Relaxed surfaces of PdAg (P4/mmm)

Miller indices refer to the conventional cell with roughly a = 2.8 Å, c = 4.0 Å. A slab's termination, or an adsorbate's site, needn't be the most stable one. Unless it was free, the lattice is the bulk crystal's, which may come from another functional.

A (101) slab (7 Ag and 7 Pd atoms), relaxed in r2SCAN+rVV10:
14
Lattice="2.8018 0 0 0 4.8879 0 0 0 28.1749" pbc="T T F"
Ag 1.401 0.824 7.162
Pd 0 3.253 7.247
Pd 0 1.666 9.491
Ag 1.401 4.119 9.5
Pd 0 0.074 11.79
Ag 1.401 2.514 11.79
Ag 1.401 0.908 14.087
Pd 0 3.352 14.087
Pd 0 1.741 16.385
Ag 1.401 4.189 16.385
Pd 0 0.149 18.684
Ag 1.401 2.584 18.675
Pd 0 3.45 20.928
Ag 1.401 0.991 21.013

A (100) slab (12 Ag and 12 Pd atoms), relaxed in r2SCAN+rVV10:
24
Lattice="2.8018 0 0 0 8.0103 0 0 0 31.2109" pbc="T T F"
Pd 0 0 7.384
Ag 1.401 2.076 8.562
Ag 1.401 5.935 8.562
Pd 0 0 10.021
Pd 0 4.005 9.988
Ag 1.401 2.011 11.393
Ag 1.401 5.999 11.393
Pd 0 0 12.799
Pd 0 4.005 12.802
Ag 1.401 2 14.202
Ag 1.401 6.01 14.202
Pd 0 0 15.609
Pd 0 4.005 15.602
Ag 1.401 2.005 17.009
Ag 1.401 6.005 17.009
Pd 0 0 18.409
Pd 0 4.005 18.412
Ag 1.401 1.994 19.818
Ag 1.401 6.016 19.818
Pd 0 0 21.223
Pd 0 4.005 21.19
Ag 1.401 1.93 22.649
Ag 1.401 6.081 22.649
Pd 0 4.005 23.827

A (001) slab (4 Ag and 4 Pd atoms), relaxed in r2SCAN+rVV10 with the first 4 atoms held:
8
Lattice="2.8018 0 0 0 2.8018 0 0 0 28.418" pbc="T T F"
Pd 0 0 11.205
Ag 1.401 1.401 13.208
Pd 0 0 15.21
Ag 1.401 1.401 17.213
Pd 0 0 7.212
Ag 1.401 1.401 9.194
Pd 0 0 19.223
Ag 1.401 1.401 21.195

A (110) slab (8 Ag and 8 Pd atoms), relaxed in r2SCAN+rVV10:
16
Lattice="3.9624 0 0 0 4.0051 0 0 0 28.2683" pbc="T T F"
Ag 1.981 2.003 7.16
Pd 0 0 7.265
Pd 1.981 0 9.186
Ag 0 2.003 9.176
Pd 0 0 11.165
Ag 1.981 2.003 11.163
Pd 1.981 0 13.14
Ag 0 2.003 13.146
Pd 0 0 15.128
Ag 1.981 2.003 15.123
Pd 1.981 0 17.103
Ag 0 2.003 17.105
Pd 0 0 19.083
Ag 1.981 2.003 19.092
Pd 1.981 0 21.004
Ag 0 2.003 21.108
